Relaxed structures from a DFT study of one H2O molecule in amorphous Ta2O5

They can include metastable forms, forms that only their symmetry keeps from distorting, and reference structures, such as a clean host or a free molecule. Many lattices were held, and may come from another functional. Learned potentials proposed many of the starting structures, and made any amorphous part.

A cell of the film with one added H2O (2 H, 76 O and 30 Ta atoms), relaxed in r2SCAN+rVV10:
108
Lattice="10.9757 0.3254 0.1783 0.3258 10.6961 0.3065 0.1779 0.3026 11.4036" pbc="T T T"
O 10.522 2.431 0.412
O 1.092 4.443 0.433
Ta 8.603 6.43 0.365
O 7.19 2.214 0.598
Ta 4.234 6.018 0.777
O 10.344 6.89 1.174
O 3.384 4.515 1.387
O 7.504 7.636 1.449
O 6.576 10.237 1.351
Ta 0.334 0.687 1.478
O 2.311 6.994 1.46
O 9.267 0.798 1.644
O 4.722 1.613 1.709
O 7.994 5.133 1.81
O 1.651 1.976 1.851
Ta 5.957 8.607 1.924
Ta 1.78 3.82 2.24
O 3.985 9.087 2.165
O 0.981 9.556 2.262
O 5.142 6.535 2.457
Ta 2.358 8.395 2.827
O 11.035 4.804 2.974
O 3.379 3.079 3.398
Ta 8.703 0.979 3.521
O 6.826 1.074 3.502
Ta 5.129 2.04 3.503
O 6.142 3.629 3.467
Ta 7.862 4.573 3.536
O 10.813 1.224 3.603
O 8.757 2.948 3.588
O 0.762 7.394 3.647
O 2.123 5.075 3.803
O 6.101 8.646 3.866
O 3.322 7.454 4.216
Ta 0.245 5.773 4.264
O 9.229 5.87 4.316
O 9.109 9.788 4.295
O 2.477 9.894 4.366
Ta 4.958 6.601 4.547
H 3.396 10.187 4.595
O 1.262 2.69 4.671
O 6.855 5.922 4.701
O 4.949 10.897 4.94
Ta 2.81 3.778 5.205
H 1.986 9.623 5.18
Ta 0.308 1.149 5.378
O 4.415 2.472 5.352
O 4.185 5.144 5.402
O 9.215 1.019 5.464
Ta 6.108 9.351 5.708
O 0.996 5.103 5.97
O 7.895 8.287 6.05
O 2.082 0.686 6.123
O 8.449 4.316 6.144
O 10.261 7.248 6.064
O 5.251 7.68 6.064
O 11.327 10.11 6.132
Ta 8.364 6.342 6.159
Ta 9.469 9.737 6.183
Ta 3.907 0.966 6.526
O 7.377 10.615 6.462
O 10.634 2.603 6.877
O 2.919 3.141 7.069
O 4.875 9.889 7.166
O 6.913 6.243 7.428
O 8.239 2.085 7.626
Ta 0.303 6.132 7.601
O 2.267 6.627 7.599
O 5.45 1.656 7.652
Ta 9.285 3.698 7.794
O 9.358 5.848 7.827
Ta 7.062 0.74 8.05
O 9.127 10.173 8.152
O 10.878 8.262 8.263
O 3.255 1.044 8.45
O 11.139 4.535 8.492
O 4.69 4.681 8.464
O 7.614 4.137 8.93
Ta 3.449 6.127 8.905
O 0.68 10.603 8.864
Ta 3.448 2.985 8.955
O 5.013 7.268 8.974
Ta 6.495 5.553 9.127
O 6.692 9.67 9.084
O 2.472 4.523 9.543
O 3.251 9.334 9.508
Ta 10.285 9.488 9.639
O 1.721 2.314 9.742
O 9.752 2.901 9.656
O 0.617 6.101 9.732
Ta 2.171 10.906 9.846
Ta 5.11 9.119 9.872
O 7.2 1.266 9.95
Ta 0.324 3.936 10.272
O 7.534 6.549 10.329
O 4.692 2.66 10.361
O 9.285 8.25 10.571
O 0.879 8.646 10.648
O 3.081 6.752 10.677
O 5.396 5.417 10.934
O 5.045 10.754 10.876
O 9.758 10.909 10.9
O 9.708 5.129 11.025
Ta 8.951 1.916 11.126
Ta 5.764 1.476 11.437
Ta 1.119 6.96 11.399
O 5.302 8.172 11.565
O 1.838 11.034 11.661

A cell of the film with one added H2O (2 H, 76 O and 30 Ta atoms), relaxed in r2SCAN+rVV10:
108
Lattice="11.6248 -0.4066 0.183 -0.3969 11.5827 -0.0749 0.1841 -0.0758 10.8159" pbc="T T T"
O 0.396 11.252 0.142
O 0.527 7.685 0.331
O 4.283 -0.145 0.382
O 11.094 4.944 0.416
Ta 4.894 7.607 0.494
O 7.242 4.083 0.607
O 4.295 4.045 0.817
O 9.772 9.334 0.949
O 7.447 1.525 0.969
O 5.758 6.048 1.049
O 3.063 7.303 1.091
Ta 10.76 -0.343 1.201
O 1.601 3.897 1.164
H 7.437 0.58 1.263
Ta 10.317 7.634 1.251
O 3.232 1.946 1.414
O 11.217 1.539 1.478
O 9.413 3.62 1.489
Ta 11.386 3.381 1.733
O 2.237 9.914 1.702
O 9.033 6.408 2.026
Ta 1.667 8.161 2.103
O 5.19 8.583 2.071
Ta 3.467 0.072 2.205
Ta 7.645 3.181 2.357
O 7.226 10.917 2.403
O 5.863 2.763 2.62
Ta 4.076 3.326 2.716
O 11.38 7.958 2.77
O 1.553 6.331 3.013
O 9.909 11.033 2.955
O 4.495 10.873 3.061
Ta 6.036 9.702 3.336
O 1.996 0.379 3.391
O 7.683 4.692 3.42
O 7.548 8.327 3.371
O 8.471 1.884 3.489
O 11.482 3.736 3.51
O 4.116 1.602 3.722
O 4.607 4.876 3.703
Ta 8.02 6.573 3.842
Ta 8.771 0.104 3.944
O 2.446 3.396 3.919
O 1.9 8.784 4.009
Ta 1.432 5.046 4.31
O 7.002 10.805 4.882
Ta 2.668 1.366 5.017
O 6.497 6.417 4.987
O 9.42 6.546 5.044
O 5.476 8.964 5.053
O 9.838 0.476 5.416
O 2.831 5.688 5.403
O 0.942 2.029 5.493
Ta 4.783 5.691 5.496
O 0.118 5.451 5.602
Ta 1.272 9.54 5.568
O 2.239 11.212 5.716
O 11.292 10.33 6.078
O 8.587 9.211 6.247
O 11.39 7.902 6.349
O 3.895 2.022 6.419
Ta 6.655 9.486 6.506
O 5.174 4.301 6.574
Ta 11.18 0.819 6.722
Ta 10.391 6.019 6.693
O 7.053 2.311 6.788
O 2.398 8.74 6.801
O 4.505 7.003 6.933
O 9.048 4.719 7.014
O 10.155 2.285 7.305
Ta 10.146 9.218 7.365
O 7.103 11.041 7.472
Ta 5.321 2.569 7.61
O 4.937 9.74 7.62
O 9.514 7.34 7.834
O 6.88 7.978 7.781
O 9.708 11.177 7.831
O 0.88 0.917 7.928
Ta 8.479 3.068 7.894
Ta 3.706 8.214 8.063
O 11.515 5.689 8.373
O 0.051 9.91 8.494
O 5.255 0.938 8.61
O 6.73 3.669 8.794
O 2.806 10.496 8.812
O 2.345 7.252 9.031
Ta 8.547 -0.328 9.144
O 8.339 1.54 9.14
O 8.911 9.332 9.103
Ta 1.167 11.303 9.127
O 4.397 3.457 9.238
Ta 7.973 7.613 9.262
O 9.466 3.854 9.465
Ta 4.734 10.85 9.474
O 1.93 4.526 9.601
O 4.929 6.23 9.605
Ta 0.975 6.13 9.662
O 2.357 1.537 9.83
O 7.616 5.746 9.779
O 4.439 8.82 9.866
O 6.553 10.771 10.034
Ta 5.816 4.739 10.266
O 9.723 6.803 10.368
Ta 2.947 3.093 10.557
O 6.896 8.166 10.644
O 9.709 -0.021 10.739
H 7.885 1.558 10.841
Ta 9.143 4.933 10.875

A cell of the film with one added H2O (2 H, 76 O and 30 Ta atoms), relaxed in r2SCAN+rVV10:
108
Lattice="11.6248 -0.4066 0.183 -0.3969 11.5827 -0.0749 0.1841 -0.0758 10.8159" pbc="T T T"
O 0.257 11.251 0.113
O 4.287 -0.126 0.384
O 11.106 4.953 0.42
O 0.487 7.73 0.355
Ta 4.871 7.589 0.493
O 7.28 4.035 0.654
O 4.26 4.108 0.884
O 9.689 9.359 0.959
O 5.778 6.052 1.089
O 3.015 7.307 1.068
Ta 10.667 -0.293 1.249
O 1.576 3.939 1.187
Ta 10.271 7.682 1.281
O 11.28 1.55 1.47
O 3.237 1.941 1.457
O 9.421 3.701 1.523
O 2.235 9.938 1.694
Ta 11.369 3.382 1.757
O 9.028 6.364 2.028
Ta 1.631 8.177 2.087
O 5.108 8.508 2.112
Ta 3.534 0.025 2.201
O 5.913 2.511 2.174
Ta 7.674 3.104 2.372
O 7.253 10.679 2.421
O 8.752 1.552 2.555
Ta 4.207 3.263 2.727
O 11.349 8.023 2.778
O 1.464 6.354 2.964
O 9.881 10.973 3.009
O 4.537 10.835 3.083
O 2.102 0.441 3.412
O 7.505 8.158 3.399
Ta 6.044 9.56 3.375
O 11.488 3.712 3.547
O 7.796 4.502 3.566
Ta 8.668 0.125 3.832
O 4.288 1.623 3.814
O 4.877 4.644 3.823
O 2.517 3.421 3.871
Ta 8.07 6.444 3.879
O 1.858 8.83 4
H 6.152 1.489 4.206
Ta 1.45 5.054 4.258
O 7.089 1.76 4.377
O 6.972 10.733 4.873
Ta 2.692 1.4 5.033
O 9.5 6.524 5.026
O 6.602 6.293 5.096
O 5.478 8.843 5.104
O 2.949 5.772 5.173
O 9.74 0.678 5.292
H 7.117 2.037 5.376
O 0.955 2.038 5.491
O 0.232 5.51 5.626
Ta 4.843 5.69 5.551
Ta 1.233 9.588 5.557
O 2.203 11.26 5.752
O 11.225 10.374 6.024
O 8.564 9.192 6.245
O 11.376 7.945 6.348
O 3.928 2.043 6.444
Ta 6.658 9.493 6.518
Ta 11.113 0.827 6.644
O 5.075 4.345 6.719
Ta 10.46 6.054 6.719
O 7.036 2.408 6.786
O 2.363 8.768 6.78
O 9.107 4.762 7.014
O 4.465 6.99 6.977
O 10.149 2.321 7.278
Ta 10.114 9.254 7.37
O 7.066 11.044 7.489
O 4.894 9.754 7.62
Ta 5.296 2.597 7.692
O 9.521 7.357 7.846
O 6.867 7.984 7.816
O 10.039 -0.368 7.857
O 0.802 0.954 7.908
Ta 8.521 3.133 7.939
Ta 3.662 8.247 8.048
O 11.536 5.698 8.399
O 0.027 9.949 8.447
O 5.25 0.937 8.61
O 6.733 3.698 8.823
O 2.755 10.561 8.839
O 8.34 1.574 9.069
O 2.32 7.305 9.054
O 8.888 9.369 9.104
Ta 1.101 11.369 9.125
Ta 8.509 -0.269 9.188
O 4.414 3.417 9.336
Ta 7.97 7.641 9.287
O 9.483 3.888 9.486
Ta 4.709 10.842 9.465
O 1.978 4.57 9.637
Ta 0.988 6.146 9.7
O 4.917 6.19 9.653
O 7.616 5.764 9.842
O 2.287 1.574 9.874
O 4.414 8.822 9.866
O 6.516 10.793 10.035
Ta 5.824 4.725 10.326
O 9.726 6.836 10.388
Ta 2.927 3.099 10.641
O 6.863 8.175 10.659
O 9.616 0.048 10.785
Ta 9.156 4.971 10.912

A cell of the film with one added H2O (2 H, 76 O and 30 Ta atoms), relaxed in r2SCAN+rVV10:
108
Lattice="11.6248 -0.4066 0.183 -0.3969 11.5827 -0.0749 0.1841 -0.0758 10.8159" pbc="T T T"
O 0.373 11.248 0.144
O 3.795 11.4 0.259
O 11.067 4.932 0.419
O 0.525 7.648 0.369
Ta 4.917 7.61 0.497
O 7.246 4.036 0.588
O 4.286 4.048 0.845
O 9.781 9.301 0.995
O 1.555 3.881 1.125
O 5.776 6.039 1.057
O 3.087 7.298 1.128
Ta 10.747 -0.379 1.238
Ta 10.287 7.582 1.287
O 3.229 1.913 1.394
O 11.212 1.507 1.488
O 9.381 3.58 1.457
Ta 11.36 3.345 1.716
O 2.195 9.866 1.718
O 8.967 6.381 2.044
O 5.298 8.622 2.025
Ta 1.654 8.107 2.1
Ta 3.458 0.031 2.164
O 5.951 2.516 2.315
Ta 7.641 3.271 2.38
O 7.34 10.929 2.375
Ta 4.175 3.208 2.698
O 11.359 7.815 2.807
O 4.523 10.859 2.979
O 9.987 11.01 3.011
O 1.646 6.295 3.119
O 8.527 1.899 3.348
Ta 6.125 9.793 3.262
O 2.015 0.388 3.375
O 7.579 8.367 3.415
O 11.451 3.694 3.498
O 7.605 4.681 3.509
O 4.191 1.537 3.713
O 2.457 3.313 3.772
O 4.765 4.598 3.827
Ta 8.83 0.151 3.93
Ta 7.975 6.607 3.884
O 1.811 8.807 4.026
Ta 1.413 4.926 4.309
O 4.002 7.324 4.343
H 3.077 7.613 4.461
H 4.581 8.119 4.655
O 7.049 10.888 4.863
Ta 2.676 1.391 4.987
O 6.464 6.438 5.015
O 5.499 9.119 5.033
O 9.388 6.588 5.056
O 9.866 0.588 5.404
O 0.972 2.094 5.516
O 2.797 5.3 5.528
Ta 4.723 5.668 5.497
O 0.085 5.486 5.55
Ta 1.225 9.588 5.594
O 2.209 11.254 5.721
O 11.259 10.383 6.099
O 8.591 9.268 6.247
O 3.924 2.056 6.36
O 11.364 7.948 6.365
Ta 6.685 9.564 6.526
Ta 11.192 0.871 6.749
O 5.192 4.357 6.704
Ta 10.396 6.047 6.69
O 7.054 2.334 6.755
O 2.398 8.742 6.753
O 9.043 4.759 7.004
O 4.452 6.977 6.991
O 10.191 2.351 7.306
Ta 10.126 9.272 7.402
O 7.091 11.074 7.52
Ta 5.325 2.607 7.582
O 4.923 9.748 7.622
O 9.515 7.378 7.843
O 6.881 8.018 7.762
O 10.087 -0.343 7.944
O 0.897 0.928 7.933
Ta 8.471 3.092 7.868
Ta 3.679 8.228 8.075
O 11.51 5.688 8.357
O 0.043 9.936 8.499
O 5.212 0.951 8.593
O 6.746 3.665 8.801
O 2.783 10.464 8.786
O 2.298 7.285 9.041
O 8.382 1.577 9.087
O 8.891 9.367 9.117
Ta 1.177 11.317 9.138
Ta 8.538 -0.257 9.241
Ta 7.972 7.625 9.238
O 4.409 3.447 9.268
O 9.483 3.878 9.431
Ta 4.728 10.865 9.433
O 1.944 4.544 9.592
O 4.924 6.217 9.627
Ta 0.962 6.122 9.657
O 2.351 1.542 9.831
O 7.612 5.754 9.777
O 4.438 8.807 9.868
O 6.516 10.827 10.062
Ta 5.811 4.728 10.266
O 9.731 6.798 10.376
Ta 2.951 3.091 10.568
O 6.899 8.173 10.62
Ta 9.136 4.923 10.845
O 9.632 0.007 10.851

A cell of the film with one added H2O (2 H, 76 O and 30 Ta atoms), relaxed in r2SCAN+rVV10:
108
Lattice="11.6248 -0.4066 0.183 -0.3969 11.5827 -0.0749 0.1841 -0.0758 10.8159" pbc="T T T"
O 0.316 11.305 0.114
O 0.53 7.688 0.346
O 3.866 11.428 0.307
O 11.044 4.988 0.407
Ta 4.914 7.61 0.496
O 7.246 4.045 0.59
O 4.315 4.05 0.847
O 9.793 9.269 0.929
O 1.568 3.84 1.111
O 5.775 6.041 1.053
O 3.07 7.353 1.076
Ta 10.311 11.184 1.216
Ta 10.318 7.572 1.274
O 3.255 1.931 1.419
O 9.388 3.512 1.381
Ta 11.36 3.229 1.614
O 2.173 9.941 1.677
O 11.218 1.379 1.877
O 8.986 6.345 2.02
Ta 1.658 8.166 2.093
O 5.205 8.525 2.111
Ta 3.466 0.044 2.194
O 5.955 2.532 2.33
Ta 7.673 3.228 2.363
O 7.191 10.84 2.443
Ta 4.196 3.243 2.725
O 11.363 7.902 2.796
O 1.608 6.345 2.971
O 9.839 10.805 3.032
O 4.443 10.81 3.084
O 8.503 1.792 3.277
O 11.48 3.824 3.349
O 2.017 0.417 3.395
O 7.56 8.313 3.422
Ta 6.006 9.678 3.374
O 7.681 4.622 3.515
O 4.194 1.583 3.752
O 2.471 3.392 3.818
O 4.789 4.677 3.792
Ta 8.74 0.047 3.924
Ta 8.018 6.571 3.861
O 1.876 8.828 3.996
Ta 1.411 5.016 4.208
O 6.962 10.838 4.924
Ta 2.667 1.391 5.006
O 6.497 6.394 4.996
O 9.422 6.576 5.045
O 5.484 8.944 5.106
O 2.871 5.647 5.277
O 9.813 0.562 5.383
O 0.955 2.067 5.512
O 0.141 5.496 5.535
Ta 4.782 5.687 5.533
Ta 1.25 9.574 5.56
O 2.208 11.258 5.736
O 11.268 10.373 6.083
O 11.381 7.941 6.341
O 8.584 9.252 6.253
O 3.902 2.059 6.406
Ta 6.656 9.524 6.546
Ta 11.15 0.842 6.701
O 7.035 2.332 6.738
O 5.149 4.349 6.675
Ta 10.431 6.044 6.688
O 2.387 8.776 6.778
O 4.454 7.014 6.949
O 9.072 4.744 6.968
O 10.189 2.34 7.3
Ta 10.126 9.261 7.376
Ta 5.315 2.573 7.61
O 4.916 9.769 7.628
O 7.101 11.042 7.559
Ta 8.454 3.097 7.829
O 9.527 7.365 7.834
O 6.885 7.998 7.798
O 10.09 -0.357 7.936
O 0.837 0.978 7.976
Ta 3.674 8.253 8.068
O 11.539 5.668 8.355
O 0.057 9.928 8.475
O 5.242 0.947 8.604
O 6.752 3.688 8.767
O 2.793 10.494 8.835
O 2.304 7.323 9.04
O 8.405 1.587 9.067
O 8.911 9.374 9.121
Ta 1.151 11.315 9.13
Ta 8.549 -0.252 9.243
O 4.434 3.454 9.262
Ta 7.993 7.646 9.274
H 0.393 2.345 9.437
O 9.466 3.908 9.405
Ta 4.745 10.857 9.477
O 2.025 4.604 9.624
O 4.921 6.226 9.624
H 10.71 2.84 9.709
Ta 0.983 6.135 9.672
O 2.382 1.554 9.823
O 7.609 5.763 9.784
O 4.463 8.826 9.863
O 6.537 10.836 10.088
O 11.4 2.373 10.237
Ta 5.823 4.739 10.26
O 9.707 6.818 10.361
Ta 2.987 3.09 10.593
O 6.905 8.183 10.656
O 9.602 0.035 10.919
Ta 9.134 4.947 10.856

A cell of the film with one added H2O (2 H, 76 O and 30 Ta atoms), relaxed in r2SCAN+rVV10:
108
Lattice="11.6248 -0.4066 0.183 -0.3969 11.5827 -0.0749 0.1841 -0.0758 10.8159" pbc="T T T"
O 0.369 11.245 0.158
O 3.852 11.358 0.281
O 0.517 7.6 0.38
O 11.099 4.841 0.458
Ta 4.904 7.522 0.542
O 7.285 3.943 0.619
O 4.339 3.954 0.883
O 9.778 9.281 0.929
O 5.791 5.957 1.082
O 3.071 7.218 1.133
O 1.582 3.804 1.168
Ta 10.347 11.188 1.186
Ta 10.306 7.582 1.275
O 3.258 1.848 1.455
O 9.428 3.516 1.52
O 11.228 1.466 1.625
O 2.227 9.8 1.716
Ta 11.41 3.307 1.843
O 9.032 6.326 2.058
Ta 1.638 8.022 2.149
Ta 3.475 -0.087 2.172
O 5.223 8.422 2.157
O 5.994 2.415 2.348
Ta 7.681 3.186 2.417
O 7.233 10.765 2.46
Ta 4.238 3.13 2.769
O 11.346 7.916 2.793
O 1.439 6.214 2.957
O 9.914 10.906 3.01
O 4.481 10.736 3.068
O 2.039 0.321 3.373
O 8.526 1.772 3.365
O -0.048 4.064 3.434
O 7.606 8.274 3.445
Ta 6.028 9.606 3.397
O 7.697 4.606 3.541
O 4.22 1.481 3.797
O 4.94 4.526 3.827
Ta 8.746 0.003 3.934
O 2.567 3.373 3.908
Ta 8.092 6.539 3.872
O 1.848 8.693 4.042
Ta 1.556 5.006 4.386
O 3.102 6.003 4.901
O 6.968 10.754 4.933
Ta 2.679 1.244 5.008
O 6.589 6.369 5.054
O 9.47 6.546 5.075
O 5.5 8.856 5.119
O 9.778 0.382 5.448
O 0.914 1.827 5.394
Ta 4.89 5.649 5.483
O 0.208 5.646 5.557
Ta 1.276 9.449 5.62
O 2.273 11.114 5.726
O 11.297 10.269 6.129
O 8.599 9.161 6.298
O 11.396 7.873 6.44
O 3.798 2.019 6.483
O 2 4.137 6.473
O 5.08 4.255 6.64
Ta 6.684 9.434 6.558
Ta 11.158 0.732 6.71
H 2.652 3.438 6.699
Ta 10.424 5.999 6.735
O 7.035 2.289 6.76
O 2.422 8.642 6.831
O 9.084 4.682 6.995
O 4.5 6.863 7
O 10.18 2.261 7.244
H 1.473 4.369 7.253
Ta 10.147 9.193 7.444
Ta 5.325 2.534 7.633
O 7.092 10.958 7.565
O 4.923 9.646 7.656
O 6.891 7.906 7.834
O 0.892 0.89 7.921
Ta 8.494 3.013 7.854
O 9.542 7.298 7.9
O 9.704 11.15 7.904
Ta 3.722 8.101 8.106
O 11.558 5.552 8.391
O 5.249 0.873 8.585
O 0.046 9.874 8.551
O 6.739 3.628 8.781
O 2.791 10.465 8.826
O 8.373 1.505 9.066
O 2.327 7.187 9.076
Ta 1.166 11.288 9.144
O 8.893 9.298 9.162
Ta 8.535 -0.332 9.259
O 4.422 3.379 9.296
Ta 7.984 7.558 9.312
O 9.489 3.793 9.439
Ta 4.741 10.78 9.45
O 1.969 4.471 9.63
Ta 0.979 6.045 9.72
O 4.929 6.144 9.656
O 7.635 5.678 9.834
O 2.369 1.496 9.856
O 4.447 8.738 9.905
O 6.526 10.759 10.101
Ta 5.837 4.658 10.297
O 9.755 6.71 10.396
Ta 2.984 3.011 10.643
O 6.899 8.1 10.693
O 9.635 0.012 10.876
Ta 9.182 4.828 10.873

A cell of the film with one added H2O (2 H, 76 O and 30 Ta atoms), relaxed in r2SCAN+rVV10:
108
Lattice="11.6248 -0.4066 0.183 -0.3969 11.5827 -0.0749 0.1841 -0.0758 10.8159" pbc="T T T"
O 0.366 11.263 0.173
O 4.254 -0.111 0.37
O 11.079 4.913 0.416
O 0.508 7.659 0.369
Ta 4.969 7.609 0.532
O 7.275 4.019 0.584
O 4.289 4.131 0.864
O 9.744 9.328 0.91
O 5.832 6.039 1.068
O 3.116 7.367 1.139
Ta 10.712 -0.353 1.211
O 1.568 3.891 1.161
Ta 10.293 7.641 1.281
O 3.301 1.99 1.379
O 11.182 1.529 1.479
O 9.401 3.621 1.499
Ta 11.38 3.349 1.751
O 2.182 9.947 1.771
Ta 3.463 0.092 2.144
O 9.001 6.422 2.065
Ta 1.66 8.155 2.102
O 5.282 8.543 2.124
O 5.957 2.598 2.329
Ta 7.671 3.295 2.41
O 7.257 10.912 2.442
Ta 4.205 3.3 2.708
O 11.359 8.017 2.777
O 1.452 6.257 2.886
O 4.481 10.86 2.999
O 9.916 11.001 2.962
O 1.942 0.641 3.227
O 8.49 1.893 3.39
Ta 6.035 9.768 3.358
O 11.474 3.641 3.548
O 7.617 4.716 3.522
O 7.596 8.4 3.456
O 4.207 1.576 3.659
O 4.796 4.699 3.834
Ta 8.78 0.125 3.948
O 2.495 3.403 3.86
Ta 8.011 6.647 3.871
O 1.905 8.604 4.023
Ta 1.423 5.031 4.236
Ta 2.684 1.368 4.887
O 7.007 10.872 4.921
O 6.475 6.487 5.021
O 9.421 6.582 5.041
O 5.45 9.037 5.077
O 2.877 5.752 5.22
O 2.346 11.102 5.269
O 9.918 0.519 5.37
Ta 1.273 9.521 5.513
O 0.157 5.516 5.562
Ta 4.784 5.751 5.55
O 1.07 1.999 5.702
O -0.228 10.807 5.998
O 8.546 9.206 6.238
O 4.036 2.103 6.252
O 11.337 7.949 6.298
Ta 6.629 9.518 6.533
O 7.054 2.377 6.712
O 5.125 4.423 6.727
Ta 10.429 6.07 6.683
Ta 11.162 0.861 6.804
O 2.309 8.853 6.864
O 9.046 4.805 6.999
O 4.391 7.079 6.951
O 10.137 2.391 7.167
Ta 10.105 9.267 7.357
O 7.005 11.034 7.542
H 3.58 0.496 7.636
O 2.602 0.582 7.601
Ta 5.358 2.618 7.558
O 4.834 9.793 7.622
H 2.403 1.53 7.676
O 9.552 11.173 7.73
Ta 8.491 3.129 7.839
O 9.527 7.377 7.848
O 6.841 8.012 7.822
Ta 3.629 8.284 8.135
O 0.395 1.066 8.334
O 11.529 5.703 8.353
O 5.121 0.914 8.505
O -0.023 9.947 8.526
O 6.743 3.683 8.77
O 8.384 1.572 9.006
O 2.316 7.276 9.098
O 8.884 9.371 9.104
O 2.737 10.298 9.072
Ta 8.515 -0.263 9.207
Ta 1.104 11.308 9.152
O 4.429 3.418 9.283
Ta 7.987 7.632 9.262
O 9.498 3.865 9.422
Ta 4.723 10.845 9.466
O 1.946 4.556 9.605
O 4.941 6.215 9.647
Ta 0.948 6.121 9.681
O 7.63 5.749 9.781
O 2.313 1.572 9.902
O 4.547 8.802 9.877
O 6.506 10.857 10.084
Ta 5.832 4.727 10.272
O 9.745 6.788 10.383
Ta 2.96 3.109 10.594
O 6.957 8.176 10.684
O 9.598 0.036 10.818
Ta 9.161 4.915 10.841

A cell of the film with one added H2O (2 H, 76 O and 30 Ta atoms), relaxed in r2SCAN+rVV10:
108
Lattice="11.3872 -0.148 0.0195 -0.149 11.5945 -0.032 0.0188 -0.0316 11.5878" pbc="T T T"
Ta 3.051 0.485 0.008
O 8.289 4.212 0.015
O 1.131 0.992 0.125
O 10.464 6.21 0.144
Ta 2.949 8.496 0.12
O 7.494 10.536 0.384
O 4.791 8.747 0.521
O 2.484 10.315 0.507
Ta 6.581 5.133 0.726
O 1.043 8.033 0.75
Ta 9.851 4.782 1.062
O 9.658 8.674 1.114
O 1.726 3.5 1.26
O 8.792 2.278 1.62
O 3.65 0.996 1.725
O 6.422 3.513 1.737
O 5.496 6.214 1.812
Ta 8.3 9.752 1.845
O 6.986 8.42 2.037
O 3.102 8.027 2.201
Ta 5.119 8.019 2.342
O 8.536 5.474 2.352
O 9.77 11.085 2.383
O 10.961 4.206 2.493
Ta 1.169 7.823 2.787
O 0.693 9.741 2.761
O 6.656 0.711 2.911
Ta 7.348 2.387 2.957
Ta 1.418 4.164 2.973
O 1.82 5.937 3.043
O 10.781 6.942 2.994
O 1.276 0.875 3.146
O 4.987 9.823 3.227
Ta 3.052 1.441 3.521
O 3.156 3.266 3.475
Ta 11.184 11.03 3.541
O 7.764 10.295 3.671
Ta 9.32 6.242 4.123
O 5.295 7.36 4.188
O 4.635 0.628 4.325
O 8.766 2.268 4.255
O 6.242 3.214 4.346
Ta 6.079 10.851 4.268
O 8.123 7.716 4.426
O 0.716 3.239 4.545
O 1.476 8.136 4.637
O 9.874 4.582 4.936
O 7.521 5.529 5.069
O 11.01 9.857 5.11
O 10.655 0.638 5.219
Ta 10.347 2.744 5.177
O 2.677 1.348 5.472
O 10.349 7.076 5.525
Ta 6.58 7.308 5.536
O 6.22 9.308 5.601
Ta 6.307 4.22 5.935
O 5.994 0.016 6.194
Ta 0.364 8.272 6.185
Ta 4.378 1.176 6.294
O 5.524 5.863 6.449
Ta 10.106 10.793 6.646
O 4.887 2.956 6.664
O 8.288 10.682 6.788
O 10.159 2.817 7.008
O 7.64 3.632 7.054
O 0.982 6.776 7.107
O 1.778 9.531 7.173
O 7.169 8.006 7.416
O 10.493 9.084 7.359
Ta 6.548 9.957 7.516
O 3.731 0.374 7.805
O 4.696 9.642 7.809
H 4.285 3.444 8.11
O 10.974 -0.014 8.208
Ta 9.186 4.078 8.188
O 2.978 5.965 8.405
Ta 2.95 10.167 8.415
O 10.881 4.86 8.562
O 8.261 5.735 8.633
O 6.758 0.005 8.685
Ta 1.091 6.008 8.837
O 4.272 3.712 9.062
O 5.582 6.753 9.247
O 0.531 2.131 9.519
O 8.856 2.879 9.49
Ta 7.521 7.306 9.452
O 6.868 9.329 9.512
H 3.924 2.988 9.694
O 1.98 11.366 9.661
Ta 4.222 5.679 9.803
O 0.608 7.475 9.807
O 2.994 8.911 9.829
Ta 0.208 0.266 10.011
O 9.25 7.987 9.957
O 1.671 4.663 10.19
Ta 6.424 11.132 10.448
O 11.175 9.888 10.633
O 3.101 2.252 10.738
O 4.599 11.383 10.695
O 9.925 0.634 10.898
O 7.212 1.264 11.027
Ta 1.297 3.022 11.004
O 5.329 4.637 11.087
Ta 10.724 8.128 11.148
O 3.329 6.594 11.152
O 7.294 6.604 11.187
Ta 8.883 2.13 11.308
O 10.708 3.248 11.574
